Relaxed structures: Fm-3m CaS(100) on P4/nmm AgLaOS(001)

1 cell of CaS(100) on 1 of AgLaOS(001), with [01-1] along [100]; the film is strained by +0.8% and +0.8% in the plane and +0.0% along its normal. The learned potential PET-MAD placed the film on the substrate, for up to three pairs of terminations. DFT then relaxed up to 6 Å on each side of the interface, with the rest of the substrate held and the rest of the film rigid, and the same atoms of each slab alone.

The interface (4 Ag, 7 Ca, 4 La, 4 O and 11 S atoms), relaxed in r2SCAN+rVV10:
30
Lattice="4.0521 0 0 0 4.0521 0 0 0 50.4" pbc="T T F"
Ag 0.002 4.048 7.021
S 4.042 2.021 8.225
La 2.024 4.052 9.874
O 2.026 2.026 11.091
O 4.051 4.051 11.064
La 0 2.026 12.32
S 2.026 0 13.855
Ag 0 0 15.593
Ag 2.026 2.026 15.593
S 0 2.026 17.331
La 2.026 0 18.867
O 4.048 0.001 20.087
O 2.029 2.027 20.109
La 0.018 2.027 21.324
S 1.784 0.004 23.023
Ag 2.491 2.03 24.188
Ca 1.391 0.009 26.321
S 3.467 2.036 26.443
S 1.393 0.011 29.189
Ca 3.415 2.037 29.221
Ca 1.393 0.012 32.032
S 3.419 2.038 32.032
S 1.393 0.012 34.873
Ca 3.419 2.038 34.873
Ca 1.393 0.012 37.714
S 3.419 2.038 37.714
S 1.393 0.011 40.529
Ca 3.421 2.037 40.564
Ca 1.396 0.009 43.313
S 3.422 2.036 43.395

The strained slab of Fm-3m CaS(100) alone (7 Ca and 7 S atoms), relaxed in r2SCAN+rVV10:
14
Lattice="4.0521 0 0 0 4.0521 0 0 0 30.24" pbc="T T F"
S 3.428 2.037 6.598
Ca 1.401 0.011 6.68
Ca 3.426 2.037 9.429
S 1.4 0.013 9.462
Ca 1.401 0.014 12.279
S 3.427 2.04 12.279
S 1.401 0.014 15.12
Ca 3.427 2.04 15.12
Ca 1.401 0.014 17.961
S 3.427 2.04 17.961
S 1.401 0.013 20.776
Ca 3.43 2.04 20.811
Ca 1.405 0.011 23.561
S 3.43 2.038 23.642
